Relaxed surfaces of LaInO (P4/nmm)

Miller indices refer to the conventional cell with roughly a = 4.1 Å, c = 8.6 Å. A slab's termination, or an adsorbate's site, needn't be the most stable one. Unless it was free, the lattice is the bulk crystal's, which may come from another functional.

A (101) slab (8 In, 8 La and 8 O atoms), relaxed in r2SCAN:
24
Lattice="4.0889 0 0 0 9.5006 0 0 0 29.1164" pbc="T T F"
O 3.067 7.231 8.096
La 1.022 8.205 8.577
In 3.067 1.736 8.79
La 3.067 5.245 9.408
O 1.022 6.237 9.837
In 1.022 1.866 10.849
In 3.067 9.284 11.489
O 3.067 5.389 11.704
La 1.022 6.53 12.286
La 3.067 3.48 13.162
O 1.022 4.62 13.619
In 1.022 0.543 14.035
In 3.067 7.9 15.081
O 3.067 3.823 15.497
La 1.022 4.963 15.954
La 3.067 1.912 16.831
O 1.022 3.053 17.412
In 1.022 8.659 17.628
In 3.067 6.577 18.267
O 3.067 2.206 19.279
La 1.022 3.197 19.709
In 1.022 6.707 20.326
La 3.067 0.237 20.54
O 1.022 1.211 21.021

A (101) slab with La2O2 beyond the crystal's formula (6 In, 8 La and 8 O atoms), relaxed in r2SCAN:
22
Lattice="4.0889 0 0 0 9.5006 0 0 0 28.5579" pbc="T T F"
O 3.067 9.012 7.903
La 1.022 0.439 8.435
La 3.067 6.951 9.224
O 1.022 7.985 9.614
In 1.022 3.781 10.07
In 3.067 1.757 11.134
O 3.067 7.22 11.472
La 1.022 8.348 12.056
La 3.067 5.266 12.869
O 1.022 6.395 13.344
In 1.022 2.326 13.704
In 3.067 0.136 14.854
O 3.067 5.567 15.214
La 1.022 6.696 15.689
La 3.067 3.614 16.502
O 1.022 4.742 17.085
In 1.022 0.704 17.424
In 3.067 8.181 18.488
O 3.067 3.977 18.944
La 1.022 5.011 19.334
La 3.067 2.022 20.123
O 1.022 2.95 20.655

A (101) slab with In2 beyond the crystal's formula (8 In, 6 La and 6 O atoms), relaxed in r2SCAN:
20
Lattice="4.0889 0 0 0 9.5006 0 0 0 27.9995" pbc="T T F"
In 1.022 2.738 8.391
O 3.067 7.116 9.318
La 1.022 8.084 9.726
In 3.067 1.457 10.065
La 3.067 5.147 10.64
O 1.022 6.185 11.068
In 1.022 2.196 12.126
In 3.067 9.362 12.776
O 3.067 5.421 12.972
La 1.022 6.556 13.469
La 3.067 3.646 14.53
O 1.022 4.781 15.027
In 1.022 0.84 15.224
In 3.067 8.006 15.873
O 3.067 4.017 16.931
La 1.022 5.055 17.36
In 1.022 8.745 17.935
La 3.067 2.118 18.273
O 1.022 3.086 18.681
In 3.067 7.464 19.609

A (102) slab with H added as an adsorbate (1 H, 12 In, 12 La and 12 O atoms), relaxed in RPBE with the first 22 atoms held:
37
Lattice="8.3311 0 0 0 12.0279 0 0 0 23.1513" pbc="T T F"
O 3.124 11.213 6.626
O 7.29 11.213 6.626
In 1.041 5.421 7.244
In 5.207 5.421 7.244
La 3.124 8.995 7.281
La 7.29 8.995 7.281
La 1.041 0.072 7.354
La 5.207 0.072 7.354
In 3.124 3.117 7.445
In 7.29 3.117 7.445
O 1.041 9.78 8.01
O 5.207 9.78 8.01
O 3.124 8.421 9.575
O 7.29 8.421 9.575
In 1.041 2.894 10.042
In 5.207 2.894 10.042
La 3.124 6.123 10.255
La 7.29 6.123 10.255
La 1.041 9.277 10.396
La 5.207 9.277 10.396
In 3.124 0.478 10.61
In 7.29 0.478 10.61
O 1.039 7.018 11.12
O 5.221 6.984 11.089
O 7.31 5.449 12.491
O 3.132 5.596 12.652
In 5.031 0.406 13.095
In 7.182 10.272 13.134
La 7.288 3.222 13.302
La 3.151 3.343 13.288
In 1.52 12.015 13.349
La 0.946 6.337 13.449
La 5.33 6.371 13.438
In 3.637 9.785 13.617
O 1.023 4.092 13.999
O 5.252 4.116 14.009
H 7.318 6.901 14.764

A (102) slab with H added as an adsorbate (1 H, 12 In, 12 La and 12 O atoms), relaxed in RPBE with the first 22 atoms held:
37
Lattice="8.3311 0 0 0 12.0279 0 0 0 23.1513" pbc="T T F"
O 3.124 11.213 6.626
O 7.29 11.213 6.626
In 1.041 5.421 7.244
In 5.207 5.421 7.244
La 3.124 8.995 7.281
La 7.29 8.995 7.281
La 1.041 0.072 7.354
La 5.207 0.072 7.354
In 3.124 3.117 7.445
In 7.29 3.117 7.445
O 1.041 9.78 8.01
O 5.207 9.78 8.01
O 3.124 8.421 9.575
O 7.29 8.421 9.575
In 1.041 2.894 10.042
In 5.207 2.894 10.042
La 3.124 6.123 10.255
La 7.29 6.123 10.255
La 1.041 9.277 10.396
La 5.207 9.277 10.396
In 3.124 0.478 10.61
In 7.29 0.478 10.61
O 1.057 6.964 11.084
O 5.191 6.964 11.084
H 7.29 8.912 12.08
O 7.29 5.617 12.638
O 3.124 5.616 12.656
In 1.154 0.226 13.181
In 5.094 0.226 13.181
La 3.124 3.305 13.308
La 7.29 3.298 13.282
La 1.04 6.405 13.377
La 5.208 6.405 13.377
In 3.124 9.881 13.443
In 7.29 9.863 13.892
O 1.032 4.185 14.02
O 5.216 4.185 14.02

A (102) slab with H added as an adsorbate (1 H, 12 In, 12 La and 12 O atoms), relaxed in RPBE with the first 22 atoms held:
37
Lattice="8.3311 0 0 0 12.0279 0 0 0 23.1513" pbc="T T F"
O 3.124 11.213 6.626
O 7.29 11.213 6.626
In 1.041 5.421 7.244
In 5.207 5.421 7.244
La 3.124 8.995 7.281
La 7.29 8.995 7.281
La 1.041 0.072 7.354
La 5.207 0.072 7.354
In 3.124 3.117 7.445
In 7.29 3.117 7.445
O 1.041 9.78 8.01
O 5.207 9.78 8.01
O 3.124 8.421 9.575
O 7.29 8.421 9.575
In 1.041 2.894 10.042
In 5.207 2.894 10.042
La 3.124 6.123 10.255
La 7.29 6.123 10.255
La 1.041 9.277 10.396
La 5.207 9.277 10.396
In 3.124 0.478 10.61
In 7.29 0.478 10.61
O 1.037 6.965 11.093
O 5.211 6.966 11.093
O 3.124 5.565 12.63
O 7.289 5.567 12.627
In 0.834 0.145 13.163
In 5.413 0.138 13.166
La 3.124 3.254 13.272
La 7.289 3.258 13.284
La 1.038 6.358 13.366
La 5.21 6.359 13.366
In 3.116 9.776 13.394
In 7.292 9.758 13.504
O 1.052 4.126 14.008
O 5.196 4.126 14.008
H 3.117 10.541 15.022
